Computed properties of MnZn6Ga6 (C2/m)

MnZn6Ga6 was modelled from MnGa12 (Im-3; itself a constructed crystal) by replacing 50% of the Ga by Zn in an ordered pattern.

VASP relaxed the cell in r2SCAN, with PBE PAW potentials (Mn_pv, Zn, Ga_d), a 500 eV cutoff, Gaussian smearing of 0.1 eV. A copy was also relaxed with PBEsol (VASP).

Computing times, on virtual CPUs of a shared AMD EPYC server
Method | k-points | One run
r2SCAN (VASP) | 6×6×6 | not given
r2SCAN (GPAW) | 6×6×6 | 24 min on 8 CPUs
PBEsol (VASP) | 6×6×6 | not given
MVS (VASP) | 6×6×6 | not given
PBEsol+DMFT (w2dynamics) | 6×6×6 | not given
One run is the wall time to compute the 13-atom cell from scratch, at fixed geometry with those k-points, plus any analysis of its bands, orbitals and charges, which differs between methods. DMFT's k-points and times are for primitive cells, which can have fewer atoms, and one run covers its bands and all the iterations of its loop.

r2SCAN tends to overstate a metal's moments. The formation energy's elemental references include antiferromagnetic fcc Mn. The density of states is a broadened average over interpolated bands, and can be 20% or more from the value at the Fermi level itself. The spins were started parallel, and another order may lie lower.

data_MnZn6Ga6
_symmetry_space_group_name_H-M 'C2/m'
_symmetry_Int_Tables_number 12
_cell_length_a 10.419
_cell_length_b 7.419
_cell_length_c 7.123
_cell_angle_alpha 90
_cell_angle_beta 131.7
_cell_angle_gamma 90
loop_
_atom_site_label
_atom_site_fract_x
_atom_site_fract_y
_atom_site_fract_z
Mn1 0 0 0
Ga1 0.0012 0.311 0.1925
Zn1 0.3054 0.1809 0.3092
Zn2 0.1898 0 0.4995
Ga2 0.8182 0 0.1378

Property | Method and value
Formation energy (eV/atom) | r2SCAN gives 0.032, PBEsol gives 0.011
Spin moment per atom (μB) | r2SCAN gives 0.24, PBEsol gives 0.17
Volume per atom (Å³) | r2SCAN gives 15.81, PBEsol gives 15.31
Density of states within 0.4 eV of E_F (states/eV per atom) | r2SCAN gives 0.35, PBEsol gives 0.43

It has no band gap in r2SCAN. The machine-learned potential MACE-MPA-0 has no result, as it relaxes the crystal to another structure. Dynamical mean-field theory (PBEsol+DMFT in w2dynamics; U = 6 eV and J = 0.76 eV on Mn d) describes the paramagnet at 600 K. Such results depend on U and J. The paramagnet is a bad metal, in which d electrons of Mn scatter too strongly to form quasiparticles, so it has no mass enhancement. It has unscreened d moments of up to 2.4 μB.

In r2SCAN it is unstable against its elements.